Relaxed surfaces of ScNi4Sn (F-43m)

Miller indices refer to the conventional cell with roughly a = 6.9 Å. A slab's termination, or an adsorbate's site, needn't be the most stable one. Unless it was free, the lattice is the bulk crystal's, which may come from another functional.

A (111) slab (12 Ni, 3 Sc and 3 Sn atoms), relaxed in RPBE with the first 9 atoms held:
18
Lattice="4.9351 0 0 -2.4675 4.2739 0 0 0 25.4772" pbc="T T F"
Sn 2.468 1.425 6.28
Ni 0 2.849 6.661
Sc 0 0 7.269
Ni -1.23 2.139 8.715
Ni 1.23 2.139 8.715
Ni 0 4.27 8.715
Sn 0 0 10.229
Ni 2.468 1.425 10.734
Sc 0 2.849 11.237
Ni 1.234 0.712 12.733
Ni 3.701 0.712 12.733
Ni 2.468 2.849 12.733
Sn 0 2.849 14.221
Ni 0 0 14.724
Sc 2.468 1.425 15.379
Ni 0 1.44 16.629
Ni -1.221 3.554 16.629
Ni 1.221 3.554 16.629

A (111) slab (12 Ni, 3 Sc and 3 Sn atoms), relaxed in RPBE with the first 9 atoms held:
18
Lattice="4.9351 0 0 -2.4675 4.2739 0 0 0 25.4772" pbc="T T F"
Ni 0 1.44 6.337
Ni -1.221 3.554 6.337
Ni 1.221 3.554 6.337
Sc 2.468 1.425 7.588
Ni 0 0 8.241
Sn 0 2.849 8.751
Ni 1.234 0.713 10.229
Ni 3.701 0.713 10.229
Ni 2.468 2.849 10.229
Sc 0 2.849 11.713
Ni 2.468 1.425 12.257
Sn 0 0 12.7
Ni -1.229 2.14 14.255
Ni 1.229 2.14 14.255
Ni 0 4.269 14.255
Sc 0 0 15.674
Ni 0 2.849 16.31
Sn 2.468 1.425 16.682

A (111) slab with C added as an adsorbate (1 C, 36 Ni, 9 Sc and 9 Sn atoms), relaxed in RPBE with the first 27 atoms held:
55
Lattice="0 8.5478 0 -7.4026 4.2739 0 0 0 25.4772" pbc="T T F"
Sn -2.468 1.425 6.28
Sn -4.935 5.699 6.28
Sn 0 5.699 6.28
Ni -4.935 2.849 6.661
Ni 0 2.849 6.661
Ni -2.468 7.123 6.661
Sc 0 0 7.269
Sc -2.468 4.274 7.269
Sc -4.935 8.548 7.269
Ni -3.705 2.139 8.715
Ni -1.23 2.139 8.715
Ni -4.935 4.27 8.715
Ni 0 4.27 8.715
Ni -6.172 6.413 8.715
Ni -3.698 6.413 8.715
Ni -1.237 6.413 8.715
Ni -2.468 8.544 8.715
Ni -6.165 10.687 8.715
Sn 0 0 10.229
Sn -2.468 4.274 10.229
Sn -4.935 8.548 10.229
Ni -2.468 1.425 10.734
Ni -4.935 5.699 10.734
Ni 0 5.699 10.734
Sc -4.935 2.849 11.237
Sc 0 2.849 11.237
Sc -2.468 7.123 11.237
Ni -2.468 2.848 12.72
Ni -6.167 4.986 12.72
Ni -3.703 4.986 12.72
Ni 0.001 7.122 12.72
Ni -6.17 9.261 12.72
Ni -3.7 9.261 12.72
Ni -1.231 0.711 12.772
Ni -1.236 4.985 12.772
Ni -4.935 7.126 12.772
Sn -4.935 2.849 14.219
Sn 0 2.849 14.203
Sn -2.468 7.123 14.203
Ni -7.294 4.211 14.741
Ni -2.576 4.211 14.741
Ni -4.935 8.673 14.741
Sc -2.473 1.428 15.384
Sc -4.935 5.693 15.384
Sc -7.397 9.975 15.384
Ni -0.016 1.452 16.584
Ni -1.202 3.562 16.584
Ni -2.452 5.725 16.584
Ni -6.184 7.808 16.584
Ni -3.686 7.808 16.584
Ni -1.265 7.836 16.584
Ni -6.241 3.603 16.862
Ni -3.629 3.603 16.862
Ni -4.935 9.889 16.862
C -4.935 2.849 17.776

A (111) slab with C added as an adsorbate (1 C, 36 Ni, 9 Sc and 9 Sn atoms), relaxed in RPBE with the first 27 atoms held:
55
Lattice="0 8.5478 0 -7.4026 4.2739 0 0 0 25.4772" pbc="T T F"
Sn -2.468 1.425 6.28
Sn -4.935 5.699 6.28
Sn 0 5.699 6.28
Ni -4.935 2.849 6.661
Ni 0 2.849 6.661
Ni -2.468 7.123 6.661
Sc 0 0 7.269
Sc -2.468 4.274 7.269
Sc -4.935 8.548 7.269
Ni -3.705 2.139 8.715
Ni -1.23 2.139 8.715
Ni -4.935 4.27 8.715
Ni 0 4.27 8.715
Ni -6.172 6.413 8.715
Ni -3.698 6.413 8.715
Ni -1.237 6.413 8.715
Ni -2.468 8.544 8.715
Ni -6.165 10.687 8.715
Sn 0 0 10.229
Sn -2.468 4.274 10.229
Sn -4.935 8.548 10.229
Ni -2.468 1.425 10.734
Ni -4.935 5.699 10.734
Ni 0 5.699 10.734
Sc -4.935 2.849 11.237
Sc 0 2.849 11.237
Sc -2.468 7.123 11.237
Ni -1.233 0.712 12.729
Ni -2.467 2.847 12.735
Ni -6.169 4.986 12.729
Ni -3.704 4.987 12.735
Ni -1.232 4.988 12.735
Ni -4.936 7.121 12.735
Ni 0 7.124 12.729
Ni -6.17 9.262 12.735
Ni -3.699 9.26 12.735
Sn 0 2.842 14.224
Sn -4.942 2.853 14.224
Sn -2.461 7.127 14.224
Ni 0 0 14.724
Ni -2.468 4.274 14.722
Ni -4.935 8.548 14.722
Sc -2.469 1.425 15.378
Sc -4.934 5.699 15.378
Sc 0 5.697 15.378
Ni -3.704 3.551 16.625
Ni -1.224 3.565 16.625
Ni -2.475 5.706 16.625
Ni -6.179 7.839 16.625
Ni -3.699 7.825 16.625
Ni -4.927 9.98 16.625
Ni 0 1.49 16.748
Ni -6.112 3.529 16.748
Ni -1.29 7.803 16.748
C 0 0 17.741

A (111) slab with O added as an adsorbate (36 Ni, 1 O, 9 Sc and 9 Sn atoms), relaxed in RPBE with the first 27 atoms held:
55
Lattice="0 8.5478 0 -7.4026 4.2739 0 0 0 25.4772" pbc="T T F"
Sn -2.468 1.425 6.28
Sn -4.935 5.699 6.28
Sn 0 5.699 6.28
Ni -4.935 2.849 6.661
Ni 0 2.849 6.661
Ni -2.468 7.123 6.661
Sc 0 0 7.269
Sc -2.468 4.274 7.269
Sc -4.935 8.548 7.269
Ni -3.705 2.139 8.715
Ni -1.23 2.139 8.715
Ni -4.935 4.27 8.715
Ni 0 4.27 8.715
Ni -6.172 6.413 8.715
Ni -3.698 6.413 8.715
Ni -1.237 6.413 8.715
Ni -2.468 8.544 8.715
Ni -6.165 10.687 8.715
Sn 0 0 10.229
Sn -2.468 4.274 10.229
Sn -4.935 8.548 10.229
Ni -2.468 1.425 10.734
Ni -4.935 5.699 10.734
Ni 0 5.699 10.734
Sc -4.935 2.849 11.237
Sc 0 2.849 11.237
Sc -2.468 7.123 11.237
Ni -2.461 2.85 12.719
Ni -6.172 4.991 12.719
Ni -3.698 4.991 12.719
Ni -0.006 7.123 12.719
Ni -6.172 9.255 12.719
Ni -3.698 9.255 12.719
Ni -1.235 0.713 12.771
Ni -1.233 4.987 12.771
Ni -4.935 7.122 12.771
Sn -4.935 2.849 14.222
Sn 0 2.849 14.203
Sn -2.468 7.123 14.203
Ni -7.289 4.209 14.738
Ni -2.581 4.209 14.738
Ni -4.935 8.678 14.738
Sc -2.478 1.431 15.392
Sc -4.935 5.687 15.392
Sc -7.392 9.978 15.392
Ni -0.015 1.444 16.572
Ni -1.209 3.565 16.572
Ni -2.452 5.718 16.572
Ni -6.178 7.812 16.572
Ni -3.692 7.812 16.572
Ni -1.258 7.839 16.572
Ni -6.209 3.585 16.83
Ni -3.661 3.585 16.83
Ni -4.935 9.926 16.83
O -4.935 2.849 17.926

A (111) slab with O added as an adsorbate (36 Ni, 1 O, 9 Sc and 9 Sn atoms), relaxed in RPBE with the first 27 atoms held:
55
Lattice="0 8.5478 0 -7.4026 4.2739 0 0 0 25.4772" pbc="T T F"
Sn -2.468 1.425 6.28
Sn -4.935 5.699 6.28
Sn 0 5.699 6.28
Ni -4.935 2.849 6.661
Ni 0 2.849 6.661
Ni -2.468 7.123 6.661
Sc 0 0 7.269
Sc -2.468 4.274 7.269
Sc -4.935 8.548 7.269
Ni -3.705 2.139 8.715
Ni -1.23 2.139 8.715
Ni -4.935 4.27 8.715
Ni 0 4.27 8.715
Ni -6.172 6.413 8.715
Ni -3.698 6.413 8.715
Ni -1.237 6.413 8.715
Ni -2.468 8.544 8.715
Ni -6.165 10.687 8.715
Sn 0 0 10.229
Sn -2.468 4.274 10.229
Sn -4.935 8.548 10.229
Ni -2.468 1.425 10.734
Ni -4.935 5.699 10.734
Ni 0 5.699 10.734
Sc -4.935 2.849 11.237
Sc 0 2.849 11.237
Sc -2.468 7.123 11.237
Ni -1.234 0.713 12.744
Ni -2.47 2.849 12.725
Ni -6.168 4.987 12.744
Ni -3.7 4.989 12.725
Ni -1.232 4.984 12.725
Ni -4.932 7.123 12.725
Ni 0 7.122 12.744
Ni -6.17 9.258 12.725
Ni -3.703 9.263 12.725
Sn 0 2.829 14.216
Sn -4.953 2.859 14.216
Sn -2.45 7.133 14.216
Ni 0 0 14.743
Ni -2.468 4.274 14.698
Ni -4.935 8.548 14.698
Sc -2.47 1.426 15.366
Sc -4.933 5.7 15.366
Sc 0 5.696 15.366
Ni -3.706 3.55 16.588
Ni -1.221 3.564 16.588
Ni -2.476 5.708 16.588
Ni -6.181 7.838 16.588
Ni -3.697 7.823 16.588
Ni -4.927 9.982 16.588
Ni 0 1.48 16.761
Ni -6.121 3.534 16.761
Ni -1.282 7.808 16.761
O 0 0 17.847
